Relaxed structures from a DFT study of the coincidence interface of Si-terminated CoSi2(111) with Ru(0001)

They can include metastable forms and reference structures, such as a clean host or a free molecule. Learned potentials proposed many of the starting structures, and made any amorphous part.

A slab (Co35Ru52Si70), relaxed in r2SCAN with the first 34 atoms held:
157
Lattice="9.3964 3.255 0 -7.5171 6.51 0 0 0 35.4977" pbc="T T F"
Ru 3.913 2.855 16.109
Ru 2.381 4.944 16.109
Ru 4.955 5.226 16.109
Ru 1.215 2.445 16.218
Ru 6.66 3.095 16.218
Ru 3.374 7.485 16.218
Ru -1.651 2.217 16.261
Ru -4.787 6.826 16.261
Ru 0.773 7.237 16.261
Ru -3.25 4.467 16.372
Ru -0.376 4.727 16.372
Ru -2.038 7.086 16.372
Ru 9.387 3.257 16.835
Si 3.793 1.95 18.193
Si -0.11 2.362 18.166
Si -5.431 5.419 18.166
Si -1.888 5.427 18.176
Si 1.657 5.5 18.193
Si 5.799 5.575 18.193
Si -0.123 8.499 18.166
Co 3.75 4.342 18.496
Co 1.772 1.116 18.655
Co 7.532 4.242 18.655
Co 1.945 7.668 18.655
Co -3.705 4.34 19.062
Co -0.039 4.396 19.062
Co -1.92 7.543 19.062
Si 1.897 3.27 19.616
Si 5.604 3.274 19.616
Si 9.387 3.257 19.627
Si 3.748 6.482 19.616
Si -1.857 3.214 19.761
Si -3.82 6.505 19.761
Si 0.012 6.56 19.761
Si -0.048 2.461 6.443
Si -5.377 5.316 6.443
Si -0.24 8.503 6.443
Co 1.685 1.01 6.977
Si 3.716 2.215 7.016
Co 7.667 4.22 6.977
Si -1.888 5.427 6.986
Si 1.924 5.435 7.016
Si 5.609 5.376 7.016
Co 1.897 7.795 6.977
Co -3.673 4.29 7.726
Co -0.012 4.449 7.726
Co -1.98 7.541 7.726
Co 3.75 4.342 7.905
Si -1.75 2.966 8.106
Si 1.633 2.956 8.112
Si 6.008 3.201 8.112
Si 9.387 3.257 8.147
Si -4.088 6.537 8.106
Si 0.174 6.777 8.106
Si 3.608 6.868 8.112
Ru -1.888 5.427 9.521
Ru 1.384 0.97 9.831
Ru 7.852 3.979 9.831
Ru 2.013 8.076 9.831
Ru -3.117 2.975 10.042
Ru -0.25 3.205 10.018
Ru -4.631 5.118 10.018
Ru 0.849 5.588 10.042
Ru -3.397 7.717 10.042
Ru -0.784 7.956 10.018
Ru 2.544 3.457 10.153
Ru 5.119 3.74 10.153
Ru 3.586 5.828 10.153
Ru 9.387 3.257 11.991
Ru -1.592 2.256 12.057
Ru 1.119 2.435 12.076
Ru 6.716 3.017 12.076
Ru -3.165 4.558 12.096
Ru -0.497 4.756 12.096
Ru -4.782 6.756 12.057
Ru -2.003 6.967 12.096
Ru 0.709 7.268 12.057
Ru 3.414 7.573 12.076
Ru 3.917 2.703 12.162
Ru 2.247 5.016 12.162
Ru 5.085 5.306 12.162
Ru 2.412 3.373 14.1
Ru 5.257 3.668 14.1
Ru 3.579 5.984 14.1
Ru 1.258 0.872 14.177
Ru -3.018 2.978 14.188
Ru -0.301 3.162 14.214
Ru 8 3.919 14.177
Ru -4.643 5.185 14.214
Ru 0.797 5.672 14.188
Ru -3.444 7.629 14.188
Ru -0.72 7.934 14.214
Ru 1.99 8.234 14.177
Ru -1.888 5.427 14.261
Si 3.75 4.342 21.048
Si 1.85 1.096 21.1
Si 7.51 4.319 21.1
Si 1.889 7.61 21.1
Si -3.765 4.337 21.296
Si -0.006 4.346 21.296
Si -1.893 7.597 21.296
Co 1.918 3.244 21.893
Co 5.616 3.305 21.893
Co 9.387 3.257 21.887
Co 3.714 6.477 21.893
Co -1.881 3.211 22.005
Co -3.811 6.529 22.005
Co 0.027 6.541 22.005
Si 0.033 2.156 22.706
Si 3.768 2.197 22.725
Si -5.682 5.398 22.706
Si -1.888 5.427 22.748
Si 1.883 5.398 22.725
Si 5.598 5.43 22.725
Si -0.017 8.726 22.706
Si 1.877 3.251 24.233
Si 5.63 3.265 24.233
Si 9.387 3.257 24.223
Si 3.742 6.508 24.233
Si -1.888 3.26 24.301
Si -3.765 6.51 24.301
Si -0.011 6.51 24.301
Co 0 2.167 24.999
Co 3.757 2.177 25.016
Co -5.655 5.422 24.999
Co -1.888 5.427 25.037
Co 1.871 5.417 25.016
Co 5.62 5.431 25.016
Co -0.009 8.692 24.999
Si 1.874 1.084 25.789
Si -3.776 4.342 25.801
Si -0.005 4.334 25.801
Si 3.75 4.342 25.798
Si 7.509 4.346 25.789
Si -1.884 7.604 25.801
Si 1.866 7.595 25.789
Si -0.006 2.168 27.309
Si 3.751 2.173 27.321
Si -5.651 5.426 27.309
Si -1.888 5.427 27.331
Si 1.871 5.424 27.321
Si 5.627 5.428 27.321
Si -0.007 8.686 27.309
Co 1.872 1.084 28.075
Co -3.774 4.344 28.087
Co -0.007 4.335 28.087
Co 3.75 4.342 28.081
Co 7.509 4.344 28.075
Co -1.884 7.601 28.087
Co 1.867 7.596 28.075
Si -1.892 3.257 28.738
Si 1.872 3.252 28.739
Si 5.632 3.26 28.739
Si 9.387 3.257 28.73
Si -3.765 6.514 28.738
Si -0.008 6.509 28.738
Si 3.745 6.513 28.739

A slab (Co35Ru52Si70), relaxed in r2SCAN with the first 34 atoms held:
157
Lattice="9.3964 3.255 0 -7.5171 6.51 0 0 0 34.9513" pbc="T T F"
Ru 3.912 2.855 12.675
Ru 2.38 4.944 12.675
Ru 4.955 5.226 12.675
Ru -1.651 2.217 12.826
Ru 1.214 2.445 12.784
Ru 6.659 3.095 12.784
Ru -4.788 6.826 12.826
Ru 0.772 7.238 12.826
Ru 3.374 7.486 12.784
Ru -3.251 4.467 12.938
Ru -0.377 4.727 12.938
Ru -2.039 7.086 12.938
Ru 9.387 3.257 13.401
Si -0.111 2.362 14.731
Si -5.432 5.42 14.731
Si -1.889 5.427 14.742
Si -0.124 8.499 14.731
Si 3.792 1.951 14.759
Si 1.656 5.5 14.759
Si 5.798 5.575 14.759
Co 3.749 4.342 15.061
Co 1.771 1.116 15.221
Co 7.531 4.242 15.221
Co 1.944 7.668 15.221
Co -3.706 4.341 15.627
Co -0.04 4.396 15.627
Co -1.921 7.544 15.627
Si 1.897 3.27 16.181
Si 5.603 3.274 16.181
Si 9.387 3.257 16.193
Si 3.747 6.482 16.181
Si -1.857 3.215 16.327
Si -3.821 6.506 16.327
Si 0.011 6.56 16.327
Ru 1.296 0.91 6.601
Ru -3.041 2.942 6.615
Ru -0.306 3.169 6.618
Ru 2.443 3.413 6.601
Ru 5.206 3.675 6.601
Ru 7.947 3.933 6.601
Ru -4.636 5.185 6.618
Ru -1.889 5.427 6.621
Ru 0.839 5.672 6.615
Ru 3.598 5.937 6.601
Ru -3.465 7.667 6.615
Ru -0.725 7.926 6.618
Ru 2.004 8.182 6.601
Ru -1.594 2.258 8.637
Ru 1.122 2.483 8.616
Ru 3.909 2.737 8.611
Ru 6.673 2.996 8.616
Ru 9.387 3.257 8.631
Ru 2.279 5.005 8.611
Ru 5.058 5.283 8.611
Ru -4.781 6.756 8.637
Ru 0.708 7.267 8.637
Ru 3.452 7.547 8.616
Ru -3.185 4.534 8.659
Ru -0.468 4.751 8.659
Ru -2.015 6.996 8.659
Ru 2.429 3.394 10.641
Ru 5.229 3.673 10.641
Ru 3.588 5.958 10.641
Ru -3.041 2.96 10.733
Ru 0.824 5.662 10.733
Ru -3.449 7.658 10.733
Ru 1.266 0.891 10.76
Ru -0.297 3.168 10.78
Ru 7.978 3.917 10.76
Ru -4.642 5.178 10.78
Ru -1.889 5.427 10.822
Ru -0.729 7.935 10.78
Ru 2.002 8.217 10.76
Si 3.749 4.342 17.615
Si 1.848 1.097 17.664
Si 7.509 4.318 17.664
Si 1.889 7.61 17.664
Si -3.767 4.337 17.853
Si -0.007 4.346 17.853
Si -1.894 7.598 17.853
Co 1.917 3.243 18.468
Co 5.616 3.305 18.468
Co 9.387 3.257 18.461
Co 3.713 6.478 18.468
Co -1.883 3.211 18.574
Co -3.811 6.53 18.574
Co 0.027 6.54 18.574
Si 0.028 2.158 19.28
Si 3.767 2.193 19.303
Si -5.678 5.401 19.28
Si -1.889 5.427 19.313
Si 1.878 5.4 19.303
Si 5.601 5.433 19.303
Si -0.017 8.721 19.28
Si 1.878 3.252 20.803
Si 5.628 3.267 20.803
Si 9.387 3.257 20.792
Si 3.74 6.507 20.803
Si -1.888 3.255 20.859
Si -3.771 6.512 20.859
Si -0.008 6.514 20.859
Co 0.002 2.165 21.577
Co 3.757 2.179 21.598
Co -5.66 5.42 21.577
Co -1.889 5.427 21.604
Co 1.872 5.416 21.598
Co 5.618 5.43 21.598
Co -0.01 8.696 21.577
Si 1.874 1.082 22.345
Si 7.509 4.348 22.345
Si 1.863 7.595 22.345
Si -3.776 4.344 22.354
Si -0.008 4.334 22.354
Si 3.749 4.342 22.354
Si -1.883 7.603 22.354
Si -0.005 2.169 23.888
Si 3.753 2.173 23.901
Si -5.652 5.424 23.888
Si -1.889 5.427 23.903
Si 1.868 5.423 23.901
Si 5.625 5.43 23.901
Si -0.01 8.687 23.888
Co 1.874 1.084 24.645
Co 7.508 4.347 24.645
Co 1.865 7.595 24.645
Co -3.772 4.346 24.653
Co -0.011 4.337 24.653
Co 3.749 4.342 24.653
Co -1.884 7.598 24.653
Si -1.892 3.259 25.443
Si 1.869 3.253 25.436
Si 5.631 3.259 25.436
Si 9.387 3.257 25.427
Si -3.765 6.513 25.443
Si -0.01 6.508 25.443
Si 3.746 6.514 25.436
Si 1.871 1.086 26.952
Si -3.768 4.343 26.956
Si -0.011 4.342 26.956
Si 3.749 4.342 26.958
Si 7.508 4.344 26.952
Si -1.888 7.596 26.956
Si 1.868 7.596 26.952
Co -1.89 3.257 27.729
Co 1.87 3.255 27.72
Co 5.629 3.258 27.72
Co 9.387 3.257 27.711
Co -3.768 6.513 27.729
Co -0.009 6.511 27.729
Co 3.747 6.512 27.72
Si -0.009 2.17 28.374
Si 3.75 2.172 28.376
Si -5.649 5.427 28.374
Si -1.889 5.427 28.381
Si 1.869 5.426 28.376
Si 5.627 5.428 28.376
Si -0.009 8.683 28.374
